Relaxed surfaces of GaSn3Zr4Te2Se2 (P-42m)

Miller indices refer to the conventional cell with roughly a = 5.6 Å, c = 17.3 Å. A slab's termination, or an adsorbate's site, needn't be the most stable one. Unless it was free, the lattice is the bulk crystal's, which may come from another functional.

A (110) slab (6 Ga, 12 Se, 18 Sn, 12 Te and 24 Zr atoms), relaxed in r2SCAN with the first 24 atoms held:
72
Lattice="7.9087 0 0 0 17.3205 0 0 0 24.9439" pbc="T T F"
Se 0 1.009 11.512
Se 3.954 1.009 11.512
Sn 1.977 4.2 11.512
Sn 5.932 4.2 11.512
Zr 0 6.527 11.545
Zr 3.954 6.527 11.48
Te 0 9.726 11.505
Te 3.954 9.726 11.52
Sn 1.977 13.121 11.512
Sn 5.932 13.121 11.512
Zr 3.954 15.466 11.454
Zr 0 15.466 11.57
Zr 1.919 1.855 13.49
Zr 5.99 1.855 13.49
Ga 0 4.206 13.49
Sn 3.954 4.192 13.49
Te 1.984 7.595 13.49
Te 5.924 7.595 13.49
Zr 1.945 10.793 13.49
Zr 5.964 10.793 13.49
Ga 0 13.114 13.49
Sn 3.954 13.129 13.49
Se 1.977 16.312 13.49
Se 5.932 16.312 13.49
Sn 2.083 4.377 7.334
Sn 5.826 4.377 7.334
Sn 2.101 13.363 7.339
Sn 5.808 13.363 7.339
Te 0 9.651 7.376
Te 3.954 9.655 7.376
Se 0 0.985 7.674
Se 3.954 0.984 7.68
Zr 0 6.665 7.798
Zr 3.954 6.636 7.877
Zr 0 15.665 8.078
Zr 3.954 15.628 8.153
Sn 0 4.187 9.345
Sn 0 13.012 9.326
Ga 3.954 4.246 9.43
Zr 2.018 10.722 9.377
Zr 5.891 10.722 9.377
Ga 3.954 13.047 9.428
Zr 2.02 1.835 9.469
Zr 5.888 1.835 9.469
Te 1.958 7.674 9.629
Te 5.95 7.674 9.629
Se 1.949 16.342 9.788
Se 5.96 16.342 9.788
Se 0 0.947 15.199
Se 3.954 0.971 15.204
Te 0 9.624 15.363
Te 3.954 9.64 15.36
Zr 0 15.485 15.458
Zr 3.954 15.486 15.482
Zr 0 6.616 15.587
Zr 3.954 6.588 15.573
Sn 1.873 13.096 15.648
Sn 6.036 13.096 15.648
Sn 1.88 4.258 15.666
Sn 6.029 4.258 15.666
Zr 1.94 1.531 16.908
Zr 5.968 1.531 16.908
Zr 1.961 10.551 17.199
Zr 5.947 10.551 17.199
Ga 3.954 3.52 17.321
Se 1.991 16.218 17.339
Se 5.917 16.218 17.339
Ga 3.954 12.557 17.363
Te 1.99 7.561 17.632
Te 5.918 7.561 17.632
Sn 0 3.689 17.91
Sn 0 12.715 17.941

A (110) slab (6 Ga, 12 Se, 18 Sn, 12 Te and 24 Zr atoms), relaxed in r2SCAN with the first 36 atoms held:
72
Lattice="7.9087 0 0 0 17.3205 0 0 0 24.9439" pbc="T T F"
Sn 0 3.689 5.784
Sn 0 12.715 5.753
Te 1.99 7.561 6.062
Te 5.918 7.561 6.062
Ga 3.954 12.557 6.331
Ga 3.954 3.52 6.373
Se 1.991 16.218 6.355
Se 5.917 16.218 6.355
Zr 1.961 10.551 6.495
Zr 5.947 10.551 6.495
Zr 1.94 1.531 6.785
Zr 5.968 1.531 6.785
Sn 1.88 4.258 8.028
Sn 6.029 4.258 8.028
Sn 1.873 13.096 8.046
Sn 6.036 13.096 8.046
Zr 0 6.616 8.107
Zr 3.954 6.588 8.121
Zr 0 15.485 8.236
Zr 3.954 15.486 8.212
Te 0 9.624 8.331
Te 3.954 9.64 8.334
Se 0 0.947 8.495
Se 3.954 0.971 8.489
Zr 1.919 1.855 10.204
Zr 5.99 1.855 10.204
Ga 0 4.206 10.204
Sn 3.954 4.192 10.204
Te 1.984 7.595 10.204
Te 5.924 7.595 10.204
Zr 1.945 10.793 10.204
Zr 5.964 10.793 10.204
Ga 0 13.114 10.204
Sn 3.954 13.129 10.204
Se 1.977 16.312 10.204
Se 5.932 16.312 10.204
Zr 0 15.449 12.015
Se 0 1.06 12.146
Zr 0 6.552 12.126
Zr 3.954 15.474 12.077
Se 3.954 1.064 12.152
Sn 1.951 4.229 12.223
Sn 5.957 4.229 12.223
Zr 3.954 6.559 12.183
Te 0 9.776 12.237
Te 3.954 9.772 12.235
Sn 1.948 13.084 12.237
Sn 5.961 13.084 12.237
Se 1.951 16.356 13.817
Se 5.957 16.356 13.817
Te 1.957 7.687 14.062
Te 5.952 7.687 14.062
Zr 2.02 1.85 14.208
Zr 5.889 1.85 14.208
Ga 3.954 4.264 14.264
Ga 3.954 13.059 14.263
Sn 0 4.198 14.385
Zr 2.019 10.734 14.364
Zr 5.889 10.734 14.364
Sn 0 13.016 14.429
Zr 0 15.722 15.542
Zr 3.954 15.687 15.457
Zr 3.954 6.662 15.816
Zr 0 6.689 15.903
Se 0 1.01 16.011
Se 3.954 1.006 16
Sn 2.095 4.4 16.377
Sn 5.814 4.4 16.377
Te 0 9.657 16.363
Te 3.954 9.662 16.362
Sn 2.126 13.438 16.365
Sn 5.783 13.438 16.365

A (110) slab with F added as an adsorbate (1 F, 6 Ga, 12 Se, 18 Sn, 12 Te and 24 Zr atoms), relaxed in r2SCAN with the first 36 atoms held:
73
Lattice="7.9087 0 0 0 17.3205 0 0 0 24.9439" pbc="T T F"
Sn 2.083 4.377 6.084
Sn 5.826 4.377 6.084
Te 0 9.651 6.126
Te 3.954 9.655 6.126
Sn 2.101 13.363 6.089
Sn 5.808 13.363 6.089
Se 0 0.985 6.424
Se 3.954 0.984 6.43
Zr 0 6.665 6.548
Zr 3.954 6.636 6.627
Zr 0 15.665 6.828
Zr 3.954 15.628 6.903
Sn 0 4.187 8.095
Zr 2.018 10.722 8.127
Zr 5.891 10.722 8.127
Sn 0 13.012 8.076
Zr 2.02 1.835 8.219
Zr 5.888 1.835 8.219
Ga 3.954 4.246 8.18
Ga 3.954 13.047 8.178
Te 1.958 7.674 8.379
Te 5.95 7.674 8.379
Se 1.949 16.342 8.538
Se 5.96 16.342 8.538
Zr 3.954 6.527 10.23
Zr 3.954 15.466 10.204
Se 0 1.009 10.262
Se 3.954 1.009 10.262
Sn 1.977 4.2 10.262
Sn 5.932 4.2 10.262
Zr 0 6.527 10.295
Te 0 9.726 10.255
Te 3.954 9.726 10.27
Sn 1.977 13.121 10.262
Sn 5.932 13.121 10.262
Zr 0 15.466 10.32
Zr 1.94 1.856 12.118
Zr 5.969 1.856 12.118
Ga 0 4.205 12.221
Zr 1.907 10.752 12.231
Zr 6.002 10.752 12.231
Ga 0 13.049 12.199
Se 1.993 16.256 12.202
Se 5.916 16.256 12.202
Sn 3.954 4.236 12.34
Te 1.961 7.561 12.291
Te 5.948 7.561 12.291
Sn 3.954 13.061 12.364
Se 0 0.944 13.849
Se 3.954 0.957 13.91
Te 3.954 9.614 14.043
Zr 0 15.499 14.131
Te 0 9.646 14.299
Zr 3.954 15.438 14.262
Sn 1.846 4.219 14.424
Sn 6.063 4.219 14.424
Zr 0 6.592 14.366
Zr 3.954 6.566 14.371
Sn 1.723 13.039 14.395
Sn 6.185 13.039 14.395
Zr 1.917 1.458 15.606
Zr 5.991 1.458 15.606
Ga 3.954 12.975 15.901
Ga 3.954 3.428 16.003
Zr 2.248 10.58 16.103
Zr 5.66 10.58 16.103
Se 1.946 16.173 16.07
Se 5.963 16.173 16.07
Te 1.982 7.494 16.37
Te 5.926 7.494 16.37
Sn 0 3.549 16.688
Sn 0 12.474 16.872
F 3.954 10.11 17.351

A (110) slab with F added as an adsorbate (1 F, 6 Ga, 12 Se, 18 Sn, 12 Te and 24 Zr atoms), relaxed in r2SCAN with the first 36 atoms held:
73
Lattice="7.9087 0 0 0 17.3205 0 0 0 24.9439" pbc="T T F"
Sn 0 3.689 5.784
Sn 0 12.715 5.753
Te 1.99 7.561 6.062
Te 5.918 7.561 6.062
Ga 3.954 12.557 6.331
Ga 3.954 3.52 6.373
Se 1.991 16.218 6.355
Se 5.917 16.218 6.355
Zr 1.961 10.551 6.495
Zr 5.947 10.551 6.495
Zr 1.94 1.531 6.785
Zr 5.968 1.531 6.785
Sn 1.88 4.258 8.028
Sn 6.029 4.258 8.028
Sn 1.873 13.096 8.046
Sn 6.036 13.096 8.046
Zr 0 6.616 8.107
Zr 3.954 6.588 8.121
Zr 0 15.485 8.236
Zr 3.954 15.486 8.212
Te 0 9.624 8.331
Te 3.954 9.64 8.334
Se 0 0.947 8.495
Se 3.954 0.971 8.489
Zr 1.919 1.855 10.204
Zr 5.99 1.855 10.204
Ga 0 4.206 10.204
Sn 3.954 4.192 10.204
Te 1.984 7.595 10.204
Te 5.924 7.595 10.204
Zr 1.945 10.793 10.204
Zr 5.964 10.793 10.204
Ga 0 13.114 10.204
Sn 3.954 13.129 10.204
Se 1.977 16.312 10.204
Se 5.932 16.312 10.204
Zr 0.001 15.449 12.012
Se 7.906 1.058 12.142
Zr 3.955 15.473 12.075
Se 3.961 1.064 12.15
Sn 1.948 4.244 12.236
Sn 5.96 4.227 12.23
Zr 3.988 6.562 12.198
Zr 7.88 6.56 12.15
Te 3.97 9.765 12.238
Te 7.89 9.762 12.238
Sn 1.95 13.084 12.229
Sn 5.961 13.089 12.229
Se 1.95 16.343 13.814
Se 5.961 16.357 13.813
Te 1.967 7.699 14.004
Zr 2.002 1.836 14.168
Zr 5.908 1.85 14.206
Ga 4.01 4.324 14.219
Te 5.945 7.642 14.247
Ga 3.953 13.078 14.245
Sn 7.872 4.239 14.408
Zr 2.019 10.748 14.359
Zr 5.899 10.745 14.356
Sn 0.004 13.033 14.406
Zr 0.002 15.722 15.544
Zr 3.956 15.693 15.456
Se 3.97 1.001 15.986
Se 7.9 1.009 16.003
Zr 0.263 6.692 16.045
Zr 3.717 6.67 15.986
Sn 2.184 4.095 16.237
Te 7.907 9.746 16.315
Te 3.964 9.759 16.333
Sn 5.782 4.428 16.441
Sn 5.787 13.439 16.351
Sn 2.122 13.451 16.36
F 1.972 7.155 17.254

A (110) slab with F added as an adsorbate (1 F, 6 Ga, 12 Se, 18 Sn, 12 Te and 24 Zr atoms), relaxed in r2SCAN with the first 36 atoms held:
73
Lattice="7.9087 0 0 0 17.3205 0 0 0 24.9439" pbc="T T F"
Sn 0 3.689 5.784
Sn 0 12.715 5.753
Te 1.99 7.561 6.062
Te 5.918 7.561 6.062
Ga 3.954 12.557 6.331
Ga 3.954 3.52 6.373
Se 1.991 16.218 6.355
Se 5.917 16.218 6.355
Zr 1.961 10.551 6.495
Zr 5.947 10.551 6.495
Zr 1.94 1.531 6.785
Zr 5.968 1.531 6.785
Sn 1.88 4.258 8.028
Sn 6.029 4.258 8.028
Sn 1.873 13.096 8.046
Sn 6.036 13.096 8.046
Zr 0 6.616 8.107
Zr 3.954 6.588 8.121
Zr 0 15.485 8.236
Zr 3.954 15.486 8.212
Te 0 9.624 8.331
Te 3.954 9.64 8.334
Se 0 0.947 8.495
Se 3.954 0.971 8.489
Zr 1.919 1.855 10.204
Zr 5.99 1.855 10.204
Ga 0 4.206 10.204
Sn 3.954 4.192 10.204
Te 1.984 7.595 10.204
Te 5.924 7.595 10.204
Zr 1.945 10.793 10.204
Zr 5.964 10.793 10.204
Ga 0 13.114 10.204
Sn 3.954 13.129 10.204
Se 1.977 16.312 10.204
Se 5.932 16.312 10.204
Zr 0 15.448 12.014
Se 0 1.055 12.144
Zr 0 6.56 12.14
Zr 3.954 15.476 12.076
Se 3.954 1.064 12.153
Sn 1.944 4.237 12.232
Sn 5.965 4.237 12.232
Zr 3.954 6.566 12.2
Te 0 9.768 12.231
Te 3.954 9.754 12.237
Sn 1.951 13.086 12.23
Sn 5.958 13.086 12.23
Se 1.947 16.35 13.817
Se 5.962 16.35 13.817
Te 1.934 7.676 14.122
Te 5.975 7.676 14.122
Zr 1.999 1.846 14.203
Zr 5.909 1.846 14.203
Ga 3.954 4.316 14.187
Ga 3.954 13.065 14.248
Zr 2.015 10.739 14.348
Zr 5.893 10.739 14.348
Sn 0 4.219 14.413
Sn 0 13.027 14.403
Zr 0 15.707 15.549
Zr 3.954 15.683 15.456
Zr 3.954 6.64 15.857
Se 0 0.993 16.005
Se 3.954 0.992 15.985
Zr 0 6.671 16.139
Sn 2.196 4.257 16.329
Sn 5.712 4.257 16.329
Te 0 9.763 16.291
Te 3.954 9.651 16.352
Sn 2.127 13.422 16.354
Sn 5.782 13.422 16.354
F 0 6.716 18.046

A (110) slab (6 Ga, 12 Se, 18 Sn, 12 Te and 24 Zr atoms), relaxed in r2SCAN with the first 36 atoms held:
72
Lattice="7.9087 0 0 0 17.3205 0 0 0 24.9439" pbc="T T F"
Sn 2.083 4.377 6.084
Sn 5.826 4.377 6.084
Te 0 9.651 6.126
Te 3.954 9.655 6.126
Sn 2.101 13.363 6.089
Sn 5.808 13.363 6.089
Se 0 0.985 6.424
Se 3.954 0.984 6.43
Zr 0 6.665 6.548
Zr 3.954 6.636 6.627
Zr 0 15.665 6.828
Zr 3.954 15.628 6.903
Sn 0 4.187 8.095
Zr 2.018 10.722 8.127
Zr 5.891 10.722 8.127
Sn 0 13.012 8.076
Zr 2.02 1.835 8.219
Zr 5.888 1.835 8.219
Ga 3.954 4.246 8.18
Ga 3.954 13.047 8.178
Te 1.958 7.674 8.379
Te 5.95 7.674 8.379
Se 1.949 16.342 8.538
Se 5.96 16.342 8.538
Zr 3.954 6.527 10.23
Zr 3.954 15.466 10.204
Se 0 1.009 10.262
Se 3.954 1.009 10.262
Sn 1.977 4.2 10.262
Sn 5.932 4.2 10.262
Zr 0 6.527 10.295
Te 0 9.726 10.255
Te 3.954 9.726 10.27
Sn 1.977 13.121 10.262
Sn 5.932 13.121 10.262
Zr 0 15.466 10.32
Zr 1.932 1.855 12.119
Zr 5.977 1.855 12.119
Ga 0 4.209 12.229
Zr 1.941 10.763 12.209
Zr 5.968 10.763 12.209
Ga 0 13.054 12.23
Se 1.984 16.254 12.215
Se 5.924 16.254 12.215
Sn 3.954 4.234 12.348
Te 1.982 7.543 12.294
Te 5.926 7.543 12.294
Sn 3.954 13.083 12.338
Se 0 0.931 13.867
Se 3.954 0.942 13.887
Te 0 9.605 14.112
Te 3.954 9.627 14.11
Zr 0 15.468 14.183
Zr 3.954 15.459 14.234
Sn 1.845 4.229 14.442
Sn 6.064 4.229 14.442
Zr 0 6.6 14.378
Zr 3.954 6.564 14.383
Sn 1.84 13.067 14.418
Sn 6.069 13.067 14.418
Zr 1.94 1.468 15.603
Zr 5.968 1.468 15.603
Ga 3.954 3.47 16.027
Zr 1.961 10.516 15.959
Zr 5.948 10.516 15.959
Ga 3.954 12.524 16.102
Se 1.987 16.18 16.084
Se 5.922 16.18 16.084
Te 1.984 7.541 16.427
Te 5.925 7.541 16.427
Sn 0 3.55 16.701
Sn 0 12.648 16.75
